Relaxed point defects in CdGa4P4S (R3m)

Each is one defect in a periodic cell, named by the atoms that it adds and removes. Nearby atoms may have rearranged, and its site needn't be the most stable one. Unless it was free, the lattice is the bulk crystal's, which may come from another functional.

O in place of one P atom (Cd7Ga28OP27S7, charge -1), loosely relaxed in r2SCAN:
70
Lattice="-7.77 -6.729 0 1.9425 -10.0935 0 0 -2.243 16.1515" pbc="T T T"
Cd -2.039 -10.108 0.038
Cd -0.012 -6.732 0.032
P -5.828 -16.813 2.48
P -3.891 -13.455 2.493
P -5.83 -10.098 2.486
P -1.954 -10.086 2.535
P -3.888 -6.716 2.46
P -0.008 -6.716 2.53
P -1.938 -3.348 2.493
Ga -5.815 -7.848 3.239
Ga -3.871 -4.48 3.247
Ga -5.826 -14.582 3.274
Ga -3.884 -11.219 3.283
Ga 0.011 -11.207 3.277
Ga -1.938 -7.843 3.289
Ga 0.008 -4.474 3.278
P -5.805 -7.838 5.621
P -3.855 -4.474 5.62
P -5.813 -14.576 5.65
P -3.871 -11.208 5.658
P 0.018 -11.203 5.664
P -1.913 -7.837 5.683
P 0.027 -4.459 5.651
Ga -3.844 -15.688 6.381
Ga -5.802 -12.337 6.423
Ga -1.92 -12.34 6.432
Ga -3.859 -8.962 6.426
Ga -1.904 -5.581 6.427
Ga 0.034 -2.219 6.433
Ga 0.047 -8.981 6.49
P -3.793 -15.672 8.732
P -5.796 -12.351 8.783
P -1.924 -12.331 8.806
P -3.844 -8.955 8.793
P -1.874 -5.563 8.792
P 0.053 -2.219 8.811
P 0.091 -9.012 8.896
Ga -5.784 -10.117 9.54
Ga -3.802 -6.693 9.533
Ga -5.612 -16.831 9.638
Ga -3.854 -13.472 9.602
Ga -1.913 -10.102 9.608
Ga 0.038 -6.738 9.59
Ga -1.899 -3.315 9.615
O -5.149 -16.771 11.517
P -5.888 -10.069 11.893
P 0.019 -6.79 11.94
P -3.807 -6.592 11.891
P -4.068 -13.623 11.959
P 0.038 -13.221 11.981
P -2.096 -10.128 11.962
Ga -5.777 -7.745 12.434
Ga -6.094 -15.262 12.578
Ga -1.936 -14.414 12.649
Ga -1.975 -7.85 12.639
Ga -4.028 -11.337 12.66
Ga -0.06 -4.478 12.651
Ga 0.081 -10.745 12.766
S -5.919 -7.798 14.781
S -5.868 -14.663 14.903
S -1.974 -14.568 14.971
S -3.968 -11.225 14.974
S -1.973 -7.851 14.965
S -0.013 -4.482 14.967
S -0.093 -11.225 15.059
Cd -3.936 -15.72 16.127
Cd -5.878 -12.43 16.119
Cd 1.926 -12.306 16.11
Cd -3.983 -8.931 16.068
Cd -1.964 -5.6 16.133

O in place of one P atom (Cd7Ga28OP27S7, atomic moments summing to 0.5 μB), relaxed in r2SCAN:
70
Lattice="-7.77 -6.729 0 1.9425 -10.0935 0 0 -2.243 16.1515" pbc="T T T"
Cd -5.834 -16.815 0.339
P -3.94 -13.513 2.477
P -1.889 -10.113 2.481
P -5.854 -10.037 2.478
P 0.017 -6.811 2.478
P -3.945 -6.674 2.48
P -1.871 -3.309 2.481
O -5.83 -16.819 2.761
Ga -5.831 -14.78 3.235
Ga -3.896 -11.224 3.24
Ga 0.181 -11.115 3.231
Ga -1.984 -7.86 3.236
Ga -5.985 -7.737 3.225
Ga 0.038 -4.531 3.246
Ga -3.853 -4.427 3.239
P -5.834 -14.612 5.609
P -3.89 -11.212 5.614
P 0.035 -11.192 5.61
P -5.858 -7.823 5.608
P -1.953 -7.848 5.618
P -3.881 -4.47 5.618
P 0.006 -4.49 5.622
Ga -3.874 -15.692 6.404
Ga -5.818 -12.355 6.375
Ga -1.921 -12.323 6.368
Ga -3.895 -8.967 6.372
Ga -0.001 -8.969 6.413
Ga -1.937 -5.607 6.39
Ga 0.013 -2.249 6.405
P -3.882 -15.696 8.774
P -5.821 -12.341 8.759
P -1.929 -12.324 8.752
P -3.889 -8.964 8.762
P -0.001 -8.962 8.784
P -1.945 -5.604 8.769
P 0.002 -2.241 8.777
Ga -5.818 -16.823 9.548
Ga -3.865 -13.453 9.531
Ga -5.816 -10.101 9.537
Ga -1.935 -10.092 9.542
Ga -3.879 -6.73 9.549
Ga 0.009 -6.717 9.546
Ga -1.934 -3.365 9.547
P -5.821 -16.82 11.924
P -3.878 -13.452 11.907
P -5.821 -10.094 11.915
P -1.934 -10.089 11.921
P -3.886 -6.735 11.928
P 0.007 -6.711 11.924
P -1.937 -3.356 11.925
Ga -5.815 -14.576 12.659
Ga -1.93 -14.584 12.658
Ga -3.869 -11.215 12.664
Ga 0.021 -11.216 12.692
Ga -5.825 -7.863 12.694
Ga -1.926 -7.848 12.661
Ga 0.013 -4.469 12.695
S -5.828 -14.565 14.956
S -1.947 -14.592 14.955
S 0.069 -11.26 14.999
S -3.868 -11.206 14.962
S -5.899 -7.894 14.999
S -1.932 -7.844 14.961
S 0.005 -4.398 15
Cd -3.89 -15.725 16.125
Cd -5.837 -12.322 16.125
Cd -1.923 -12.337 16.131
Cd 0.006 -9 16.126
Cd -3.897 -8.946 16.129
Cd -1.914 -5.594 16.129

O in place of one P atom (Cd7Ga28OP27S7, charge +1), loosely relaxed in r2SCAN:
70
Lattice="-7.77 -6.729 0 1.9425 -10.0935 0 0 -2.243 16.1515" pbc="T T T"
Cd -5.827 -16.8 0.026
Cd -5.831 -10.095 0.004
Cd -1.961 -10.118 0.025
Cd -0.006 -6.728 0.004
Cd -1.959 -3.351 0.011
P -5.837 -16.8 2.533
P -3.886 -13.456 2.503
P -5.837 -10.088 2.51
P -1.964 -10.104 2.534
P -3.884 -6.72 2.49
P -0.006 -6.733 2.509
P -1.931 -3.366 2.525
Ga -5.82 -14.55 3.289
Ga -3.912 -11.231 3.287
Ga 0.002 -11.217 3.272
Ga -1.945 -7.855 3.266
Ga -5.821 -7.843 3.257
Ga -3.876 -4.487 3.265
Ga 0.027 -4.508 3.286
P -0.003 -11.209 5.646
P -5.832 -7.847 5.635
P -1.945 -7.849 5.643
P -3.889 -4.479 5.641
P -5.827 -14.547 5.706
P -3.913 -11.222 5.706
P 0.014 -4.493 5.705
Ga -3.875 -15.708 6.395
Ga -1.934 -12.333 6.397
Ga -3.88 -8.965 6.397
Ga 0.006 -8.975 6.401
Ga -1.948 -5.61 6.395
Ga 0.001 -2.239 6.398
Ga -5.825 -12.332 6.57
P -3.906 -15.65 8.763
O -5.834 -12.322 8.802
P -2.001 -12.286 8.765
P -3.923 -9.013 8.765
P 0.066 -8.931 8.769
P -1.891 -5.617 8.761
P -0.011 -2.32 8.765
Ga -4.017 -13.363 9.495
Ga -5.836 -10.282 9.487
Ga 0.173 -6.642 9.492
Ga -5.787 -16.868 9.555
Ga -1.917 -10.039 9.556
Ga -3.88 -6.733 9.554
Ga -1.993 -3.382 9.557
P -5.826 -16.836 11.919
P -3.934 -13.427 11.877
P -5.831 -10.148 11.872
P -1.936 -10.083 11.921
P -3.885 -6.729 11.908
P 0.054 -6.694 11.875
P -1.952 -3.362 11.924
Ga -1.956 -14.576 12.632
Ga -5.817 -7.876 12.629
Ga -1.913 -7.836 12.628
Ga -5.819 -14.594 12.676
Ga -3.874 -11.21 12.68
Ga 0.004 -11.221 12.685
Ga 0 -4.483 12.691
S -1.972 -14.581 14.933
S -5.823 -7.884 14.928
S -1.912 -7.815 14.926
S -5.827 -14.583 14.962
S -3.885 -11.211 14.965
S -0.018 -11.223 14.98
S -0.007 -4.47 14.978
Cd -3.89 -15.734 16.143
Cd -3.854 -8.954 16.132

O in place of one P atom (Cd7Ga28OP27S7, charge +1), loosely relaxed in HSE06:
70
Lattice="-7.77 -6.729 0 1.9425 -10.0935 0 0 -2.243 16.1515" pbc="T T T"
Cd -5.829 -16.822 0.239
P -3.942 -13.516 2.474
P -1.885 -10.109 2.474
P -5.854 -10.029 2.471
P -0.009 -6.818 2.474
P -3.963 -6.673 2.48
P -1.867 -3.31 2.48
O -5.832 -16.819 2.633
Ga -5.845 -14.764 3.249
Ga 0.167 -11.131 3.248
Ga -5.963 -7.756 3.247
Ga -3.886 -11.227 3.253
Ga -1.999 -7.87 3.261
Ga 0.044 -4.534 3.263
Ga -3.86 -4.422 3.26
P -5.834 -14.63 5.618
P -3.888 -11.215 5.619
P 0.048 -11.185 5.614
P -5.873 -7.821 5.617
P -1.96 -7.849 5.632
P -3.88 -4.469 5.63
P -0.002 -4.499 5.632
Ga -3.87 -15.693 6.418
Ga -5.821 -12.355 6.367
Ga -1.919 -12.322 6.368
Ga -3.898 -8.971 6.373
Ga -0.009 -8.967 6.425
Ga -1.943 -5.612 6.408
Ga 0.008 -2.26 6.416
P -3.885 -15.702 8.783
P -5.824 -12.349 8.75
P -1.93 -12.324 8.751
P -3.895 -8.976 8.76
P 0.001 -8.962 8.792
P -1.95 -5.608 8.785
P 0.004 -2.249 8.781
Ga -5.821 -16.832 9.548
Ga -3.867 -13.455 9.525
Ga -5.819 -10.109 9.537
Ga -1.933 -10.096 9.542
Ga -3.886 -6.744 9.549
Ga -1.935 -3.366 9.544
Ga 0.008 -6.718 9.552
P -5.824 -16.824 11.932
P -3.877 -13.456 11.904
P -5.822 -10.099 11.925
P -1.926 -10.097 11.931
P -3.897 -6.742 11.935
P 0.001 -6.708 11.936
P -1.94 -3.366 11.927
Ga -5.816 -14.575 12.651
Ga -1.936 -14.59 12.657
Ga -3.866 -11.22 12.657
Ga 0.027 -11.231 12.695
Ga -5.836 -7.87 12.698
Ga -1.931 -7.853 12.657
Ga 0.011 -4.466 12.7
S -5.828 -14.575 14.952
S -1.946 -14.588 14.958
S 0.059 -11.254 15.031
S -3.877 -11.208 14.957
S -5.889 -7.891 15.032
S -1.939 -7.847 14.96
S 0.005 -4.413 15.033
Cd -3.885 -15.703 16.116
Cd -5.82 -12.344 16.114
Cd -1.949 -12.341 16.118
Cd -3.876 -8.966 16.125
Cd -0.002 -8.973 16.117
Cd -1.937 -5.611 16.122

O in place of one P atom (Cd7Ga28OP27S7, atomic moments summing to 0.5 μB), loosely relaxed in HSE06:
70
Lattice="-7.77 -6.729 0 1.9425 -10.0935 0 0 -2.243 16.1515" pbc="T T T"
Cd -5.832 -16.817 0.33
P -3.947 -13.516 2.48
P -1.89 -10.121 2.487
P -5.856 -10.033 2.482
P 0.018 -6.806 2.481
P -3.941 -6.673 2.485
P -1.875 -3.303 2.483
O -5.829 -16.816 2.775
Ga -5.835 -14.78 3.241
Ga -3.901 -11.226 3.239
Ga 0.183 -11.111 3.234
Ga -1.98 -7.864 3.236
Ga -5.983 -7.733 3.225
Ga 0.034 -4.527 3.246
Ga -3.856 -4.424 3.242
P -5.832 -14.607 5.615
P -3.892 -11.212 5.613
P 0.032 -11.192 5.611
P -5.856 -7.825 5.606
P -1.951 -7.848 5.619
P -3.882 -4.47 5.622
P 0.002 -4.486 5.624
Ga -3.875 -15.694 6.404
Ga -5.821 -12.35 6.371
Ga -1.924 -12.322 6.365
Ga -3.893 -8.967 6.366
Ga 0.001 -8.969 6.41
Ga -1.937 -5.608 6.389
Ga 0.011 -2.245 6.405
P -3.879 -15.695 8.776
P -5.822 -12.341 8.757
P -1.929 -12.324 8.751
P -3.889 -8.966 8.754
P 0.001 -8.963 8.782
P -1.944 -5.606 8.769
P 0.003 -2.242 8.777
Ga -5.816 -16.823 9.543
Ga -3.865 -13.451 9.53
Ga -5.815 -10.1 9.535
Ga -1.936 -10.091 9.538
Ga -3.878 -6.734 9.547
Ga 0.01 -6.72 9.545
Ga -1.934 -3.367 9.542
P -5.821 -16.82 11.921
P -3.875 -13.451 11.909
P -5.82 -10.093 11.915
P -1.93 -10.09 11.92
P -3.885 -6.735 11.927
P 0.007 -6.711 11.925
P -1.937 -3.362 11.921
Ga -5.813 -14.576 12.659
Ga -1.93 -14.585 12.664
Ga -3.867 -11.213 12.667
Ga 0.023 -11.222 12.691
Ga -5.825 -7.861 12.693
Ga -1.924 -7.85 12.665
Ga 0.015 -4.47 12.696
S -5.829 -14.564 14.957
S -1.95 -14.593 14.962
S 0.068 -11.26 14.997
S -3.866 -11.207 14.965
S -5.897 -7.892 14.997
S -1.933 -7.846 14.965
S 0.008 -4.402 15
Cd -3.895 -15.727 16.122
Cd -5.836 -12.32 16.123
Cd -1.919 -12.337 16.128
Cd 0.007 -9.003 16.122
Cd -3.9 -8.947 16.126
Cd -1.913 -5.592 16.123

O in place of one P atom (Cd7Ga28OP27S7, charge -1), loosely relaxed in HSE06:
70
Lattice="-7.77 -6.729 0 1.9425 -10.0935 0 0 -2.243 16.1515" pbc="T T T"
Cd 1.449 -10.321 0.77
P -3.842 -13.379 2.469
P -2.047 -10.099 2.456
P -5.924 -9.957 2.507
P 0.157 -6.862 2.499
P -3.786 -6.684 2.462
P -1.919 -3.443 2.454
O -5.123 -16.45 2.807
Ga 0.026 -11.184 2.897
Ga -3.99 -11.136 3.239
Ga -1.865 -7.866 3.215
Ga 0.028 -4.552 3.23
Ga -3.856 -4.459 3.238
Ga -5.575 -14.705 3.291
Ga -5.783 -7.624 3.292
P 0.056 -11.177 5.415
P -3.882 -11.192 5.618
P -1.911 -7.844 5.61
P -3.862 -4.466 5.622
P 0.016 -4.483 5.619
P -5.781 -14.572 5.655
P -5.8 -7.814 5.656
Ga -1.87 -12.289 6.294
Ga 0.042 -8.995 6.345
Ga 0 -2.215 6.33
Ga -3.841 -15.68 6.439
Ga -5.803 -12.325 6.397
Ga -3.851 -8.957 6.386
Ga -1.919 -5.607 6.387
P -1.915 -12.317 8.707
P 0.017 -8.973 8.744
P -0.003 -2.225 8.731
P -3.865 -15.691 8.805
P -5.818 -12.322 8.775
P -3.873 -8.965 8.77
P -1.94 -5.61 8.776
Ga -3.851 -13.437 9.524
Ga -5.827 -10.075 9.534
Ga -1.916 -10.096 9.528
Ga 0.017 -6.732 9.537
Ga -1.928 -3.358 9.527
Ga -5.812 -16.821 9.552
Ga -3.873 -6.739 9.579
P -5.826 -16.827 11.934
P -3.878 -13.451 11.903
P -5.847 -10.078 11.915
P -1.937 -10.1 11.903
P -0.004 -6.72 11.92
P -1.945 -3.364 11.907
P -3.907 -6.749 11.963
Ga -3.892 -11.208 12.646
Ga -5.823 -14.578 12.665
Ga -1.933 -14.587 12.674
Ga 0.007 -11.227 12.704
Ga -1.933 -7.866 12.667
Ga -0.001 -4.48 12.713
Ga -5.852 -7.869 12.79
S -3.933 -11.197 14.935
S -5.843 -14.552 14.962
S -1.978 -14.614 14.964
S 0.04 -11.292 14.988
S -1.954 -7.921 14.958
S -0.044 -4.383 15.001
S -6.085 -7.986 15.072
Cd -3.928 -15.8 16.11
Cd -5.897 -12.297 16.142
Cd -1.997 -12.324 16.097
Cd 0.016 -9.051 16.137
Cd -4.001 -8.928 16.109
Cd -1.932 -5.666 16.092

Cl in place of one S atom (Cd7ClGa28P28S6, charge -1), relaxed in r2SCAN:
70
Lattice="-7.77 -6.729 0 1.9425 -10.0935 0 0 -2.243 16.1515" pbc="T T T"
Cd -3.639 -13.6 0.075
Cl -5.85 -12.3 0.064
Cd -5.818 -9.738 0.108
Cd -0.279 -6.89 0.092
P -5.83 -16.816 2.485
P -1.952 -10.085 2.484
P -3.896 -6.725 2.496
P -1.954 -3.358 2.483
P -3.85 -13.481 2.561
P -5.831 -10.025 2.581
P -0.064 -6.756 2.57
Ga 0.003 -11.21 3.249
Ga -0.003 -4.484 3.248
Ga -5.832 -14.582 3.261
Ga -3.879 -11.217 3.259
Ga -1.977 -7.87 3.324
Ga -5.827 -7.811 3.333
Ga -3.859 -4.5 3.312
P -5.833 -14.577 5.636
P -3.889 -11.212 5.633
P 0.005 -11.205 5.614
P -0.008 -4.495 5.617
P -1.969 -7.861 5.674
P -5.835 -7.823 5.682
P -3.877 -4.485 5.662
Ga -3.881 -15.683 6.439
Ga -5.826 -12.338 6.404
Ga -1.924 -12.325 6.392
Ga -3.896 -8.983 6.433
Ga 0.003 -8.975 6.413
Ga -1.939 -5.611 6.417
Ga -0.001 -2.261 6.39
P -1.922 -12.329 8.744
P 0.002 -2.261 8.741
P -3.897 -15.69 8.788
P -5.825 -12.347 8.767
P -3.891 -8.98 8.789
P 0.008 -8.969 8.771
P -1.954 -5.611 8.763
Ga -5.822 -16.851 9.545
Ga -5.827 -10.114 9.534
Ga -1.922 -10.099 9.53
Ga -3.89 -6.729 9.535
Ga -1.93 -3.373 9.52
Ga -3.858 -13.445 9.553
Ga -0.001 -6.727 9.557
P -5.826 -16.774 11.868
P -3.929 -13.492 11.878
P -5.816 -10.115 11.902
P -1.929 -10.085 11.897
P 0.064 -6.775 11.887
P -3.9 -6.732 11.903
P -1.933 -3.371 11.892
Ga -1.968 -14.555 12.571
Ga -3.851 -11.273 12.571
Ga 0.059 -11.208 12.564
Ga -5.872 -7.853 12.571
Ga -1.902 -7.82 12.574
Ga 0.008 -4.55 12.572
Ga -5.799 -14.607 13.142
S -1.943 -14.563 14.907
S -3.862 -11.219 14.91
S 0.01 -11.214 14.902
S -5.854 -7.857 14.911
S -1.948 -7.829 14.91
S -0.006 -4.49 14.909
Cd -1.937 -12.344 16.128
Cd 1.923 -12.33 16.129
Cd -3.892 -8.966 16.118
Cd -1.933 -5.599 16.127

Cl in place of one S atom (Cd16ClGa64P64S15, charge +1), relaxed in r2SCAN:
160
Lattice="-15.54 0 0 -7.77 -13.458 0 -7.77 4.486 16.1515" pbc="T T T"
Cd -9.714 -10.085 0.007
Cd -5.835 -10.087 0.008
Cd -11.639 -6.716 0.031
Cd -7.772 -6.725 0.019
Cd -3.906 -6.719 0.031
Cd -13.591 -3.364 0.007
Cd -9.711 -3.365 0.019
Cd -5.832 -3.367 0.019
Cd -1.951 -3.369 0.007
Cd -11.65 -0.004 0.007
Cd -7.771 -0.02 0.031
Cd -3.891 -0.007 0.007
Cd -0.002 0 0.004
Cd -17.632 -10.176 0.094
Cd -13.455 -10.177 0.094
Cd -15.54 -6.561 0.093
P -21.37 -10.093 2.507
P -9.721 -10.092 2.506
P -19.436 -6.725 2.522
P -11.656 -6.725 2.523
P -7.775 -6.727 2.515
P -17.486 -3.366 2.506
P -13.606 -3.366 2.507
P -9.718 -3.363 2.514
P -5.832 -3.364 2.515
P -15.545 0.001 2.503
P -11.659 0.004 2.506
P -7.776 -0.004 2.522
P -3.891 0.002 2.506
P -17.481 -10.089 2.558
P -13.607 -10.09 2.557
P -15.545 -6.736 2.557
Ga -23.316 -11.215 3.268
Ga -19.44 -11.22 3.291
Ga -15.544 -11.232 3.301
Ga -11.648 -11.222 3.29
Ga -21.377 -7.854 3.28
Ga -9.714 -7.853 3.279
Ga -17.503 -7.841 3.3
Ga -13.588 -7.842 3.301
Ga -19.429 -4.479 3.28
Ga -15.546 -4.474 3.29
Ga -11.662 -4.478 3.279
Ga -7.776 -4.484 3.277
Ga -17.486 -1.12 3.269
Ga -13.604 -1.12 3.268
Ga -9.724 -1.122 3.28
Ga -5.828 -1.123 3.279
P -23.308 -11.22 5.642
P -9.709 -7.853 5.649
P -11.654 -4.484 5.649
P -7.768 -4.487 5.648
P -17.477 -1.121 5.642
P -13.598 -1.12 5.641
P -9.714 -1.123 5.65
P -5.824 -1.123 5.649
P -19.426 -11.218 5.657
P -15.537 -11.218 5.665
P -11.649 -11.218 5.657
P -21.367 -7.854 5.65
P -17.481 -7.851 5.664
P -13.594 -7.851 5.665
P -19.422 -4.485 5.651
P -15.537 -4.483 5.657
Ga -23.307 -8.98 6.406
Ga -19.426 -8.976 6.415
Ga -15.537 -8.974 6.422
Ga -11.647 -8.976 6.416
Ga -21.364 -5.609 6.405
Ga -17.479 -5.604 6.416
Ga -13.593 -5.605 6.416
Ga -9.71 -5.609 6.404
Ga -19.417 -2.241 6.406
Ga -15.536 -2.239 6.414
Ga -11.658 -2.241 6.406
Ga -7.768 -2.244 6.404
Ga -17.475 1.117 6.414
Ga -13.599 1.117 6.413
Ga -9.712 1.117 6.416
Ga -5.82 1.116 6.415
P -23.308 -8.979 8.779
P -19.424 -8.974 8.785
P -15.537 -8.973 8.792
P -11.651 -8.975 8.786
P -21.363 -5.609 8.779
P -17.479 -5.607 8.786
P -13.597 -5.606 8.787
P -9.712 -5.609 8.778
P -19.418 -2.241 8.779
P -15.539 -2.242 8.787
P -11.658 -2.24 8.779
P -7.769 -2.242 8.777
P -17.479 1.12 8.788
P -13.598 1.12 8.787
P -9.713 1.121 8.786
P -5.824 1.121 8.785
Ga -25.25 -10.096 9.549
Ga -21.365 -10.096 9.549
Ga -23.308 -6.735 9.524
Ga -19.42 -6.732 9.542
Ga -11.655 -6.731 9.541
Ga -21.361 -3.362 9.524
Ga -17.479 -3.365 9.549
Ga -13.597 -3.364 9.549
Ga -9.716 -3.363 9.524
Ga -19.422 -0.001 9.549
Ga -11.655 0 9.549
Ga -7.768 0.001 9.541
Ga -17.481 -10.095 9.55
Ga -13.594 -10.095 9.55
Ga -15.538 -6.729 9.55
Ga -15.538 -0.001 9.555
P -25.249 -10.094 11.925
P -21.365 -10.094 11.924
P -17.48 -10.094 11.924
P -13.593 -10.094 11.924
P -23.306 -6.752 11.908
P -19.415 -6.733 11.917
P -15.537 -6.728 11.924
P -11.659 -6.733 11.917
P -21.346 -3.353 11.907
P -17.481 -3.365 11.925
P -13.595 -3.364 11.924
P -9.73 -3.353 11.908
P -19.423 -0.001 11.924
P -15.538 -0.001 11.929
P -11.654 -0.001 11.924
P -7.769 0.008 11.916
Ga -23.307 -4.487 12.463
Ga -25.264 -7.852 12.66
Ga -21.349 -7.853 12.661
Ga -17.473 -7.855 12.672
Ga -13.6 -7.855 12.671
Ga -19.415 -4.499 12.661
Ga -15.537 -4.488 12.669
Ga -11.662 -4.498 12.66
Ga -21.373 -1.108 12.659
Ga -17.481 -1.123 12.673
Ga -13.595 -1.122 12.673
Ga -9.704 -1.109 12.66
Ga -19.422 2.242 12.668
Ga -15.536 2.242 12.673
Ga -11.651 2.242 12.669
Ga -7.767 2.25 12.671
Cl -23.311 -4.485 14.911
S -29.131 -7.846 14.967
S -25.227 -7.837 14.962
S -21.391 -7.84 14.962
S -17.49 -7.845 14.967
S -27.177 -4.47 14.962
S -19.449 -4.467 14.963
S -15.542 -4.479 14.966
S -25.257 -1.15 14.962
S -21.365 -1.146 14.962
S -17.482 -1.12 14.969
S -13.6 -1.12 14.969
S -23.311 2.236 14.967
S -19.42 2.242 14.965
S -15.54 2.243 14.969
S -11.66 2.24 14.966

Cl in place of one S atom (Cd7ClGa28P28S6, charge +1), relaxed in HSE06:
70
Lattice="-7.77 -6.729 0 1.9425 -10.0935 0 0 -2.243 16.1515" pbc="T T T"
Cd -1.92 -10.082 0.019
Cd -1.965 -3.357 0.019
Cd -0.005 -0.03 0.018
Cd -3.752 -13.545 0.083
Cd -5.824 -9.932 0.085
Cd -0.144 -6.806 0.085
P -5.831 -16.83 2.514
P -3.9 -13.456 2.545
P -5.832 -10.098 2.545
P -1.946 -10.089 2.513
P -3.89 -6.732 2.501
P -0.003 -6.722 2.546
P -1.959 -3.362 2.514
Ga -5.829 -14.599 3.285
Ga -3.871 -11.213 3.287
Ga 0.001 -11.217 3.278
Ga -1.948 -7.856 3.286
Ga -5.822 -7.847 3.287
Ga -3.883 -4.499 3.282
Ga -0.013 -4.479 3.284
P -0.001 -11.214 5.645
P -3.891 -4.482 5.649
P -0.012 -4.486 5.65
P -5.833 -14.579 5.652
P -3.884 -11.214 5.654
P -5.834 -7.846 5.655
P -1.951 -7.846 5.654
Ga -3.881 -15.702 6.404
Ga -5.825 -12.336 6.395
Ga -1.933 -12.338 6.403
Ga -3.884 -8.974 6.404
Ga 0 -8.976 6.399
Ga -1.945 -5.607 6.407
Ga 0.002 -2.248 6.402
P -3.885 -15.705 8.778
P -5.828 -12.333 8.771
P -1.941 -12.335 8.777
P -3.884 -8.974 8.777
P -0.004 -8.972 8.774
P -1.95 -5.604 8.781
P 0.002 -2.249 8.775
Ga -5.823 -16.833 9.516
Ga -3.876 -13.46 9.515
Ga -5.818 -10.096 9.536
Ga -1.937 -10.097 9.536
Ga -3.878 -6.737 9.537
Ga 0.002 -6.73 9.515
Ga -1.935 -3.366 9.54
P -5.827 -16.843 11.904
P -3.861 -13.451 11.904
P -5.829 -10.089 11.919
P -1.946 -10.1 11.918
P -3.876 -6.731 11.918
P -0.019 -6.719 11.903
P -1.942 -3.366 11.922
Ga -5.819 -14.582 12.461
Ga -1.925 -14.596 12.666
Ga -3.887 -11.214 12.66
Ga -0.003 -11.221 12.661
Ga -5.806 -7.851 12.66
Ga -1.936 -7.869 12.662
Ga 0.013 -4.482 12.661
Cl -5.828 -14.578 14.906
S -1.968 -14.562 14.97
S -3.881 -11.234 14.964
S 0.026 -11.201 14.964
S -5.851 -7.847 14.964
S -1.934 -7.841 14.966
S -0.004 -4.519 14.965
Cd -3.891 -8.976 16.147

Cl in place of one S atom (Cd7ClGa28P28S6, charge -1), relaxed in HSE06:
70
Lattice="-7.77 -6.729 0 1.9425 -10.0935 0 0 -2.243 16.1515" pbc="T T T"
Cd -3.65 -13.595 0.06
Cl -5.853 -12.305 0.103
Cd -5.817 -9.755 0.092
Cd -0.273 -6.886 0.077
P -5.833 -16.814 2.483
P -1.951 -10.086 2.483
P -3.896 -6.722 2.488
P -1.952 -3.359 2.48
P -3.848 -13.481 2.553
P -5.833 -10.025 2.573
P -0.067 -6.758 2.562
Ga 0.002 -11.211 3.25
Ga -0.003 -4.486 3.247
Ga -5.832 -14.579 3.255
Ga -3.881 -11.215 3.254
Ga -1.98 -7.868 3.317
Ga -5.828 -7.811 3.322
Ga -3.859 -4.498 3.307
P -5.834 -14.576 5.63
P -3.89 -11.212 5.629
P 0 -11.206 5.617
P -0.006 -4.489 5.619
P -1.969 -7.862 5.671
P -5.834 -7.823 5.674
P -3.876 -4.487 5.661
Ga -3.884 -15.683 6.431
Ga -5.826 -12.337 6.401
Ga -1.929 -12.327 6.393
Ga -3.897 -8.983 6.429
Ga 0.004 -8.975 6.409
Ga -1.935 -5.612 6.414
Ga -0.001 -2.254 6.392
P -1.927 -12.331 8.747
P 0.001 -2.257 8.746
P -3.892 -15.69 8.782
P -5.825 -12.346 8.763
P -3.891 -8.978 8.787
P 0.008 -8.973 8.768
P -1.946 -5.613 8.764
Ga -5.819 -16.846 9.548
Ga -5.828 -10.113 9.531
Ga -1.924 -10.099 9.528
Ga -3.886 -6.727 9.533
Ga -1.931 -3.373 9.519
Ga -3.861 -13.447 9.555
Ga 0.005 -6.733 9.56
P -5.822 -16.761 11.875
P -3.94 -13.496 11.883
P -5.818 -10.113 11.902
P -1.928 -10.089 11.899
P 0.074 -6.781 11.894
P -3.895 -6.73 11.905
P -1.931 -3.371 11.894
Ga -1.97 -14.552 12.572
Ga -3.853 -11.273 12.576
Ga 0.063 -11.206 12.569
Ga -5.87 -7.852 12.574
Ga -1.898 -7.822 12.578
Ga 0.01 -4.551 12.577
Ga -5.799 -14.605 13.199
S -1.939 -14.566 14.911
S -3.858 -11.218 14.915
S 0.006 -11.22 14.908
S -5.854 -7.861 14.915
S -1.952 -7.829 14.916
S -0.007 -4.486 14.916
Cd -1.94 -12.351 16.124
Cd 1.922 -12.327 16.126
Cd -3.893 -8.967 16.111
Cd -1.93 -5.601 16.122
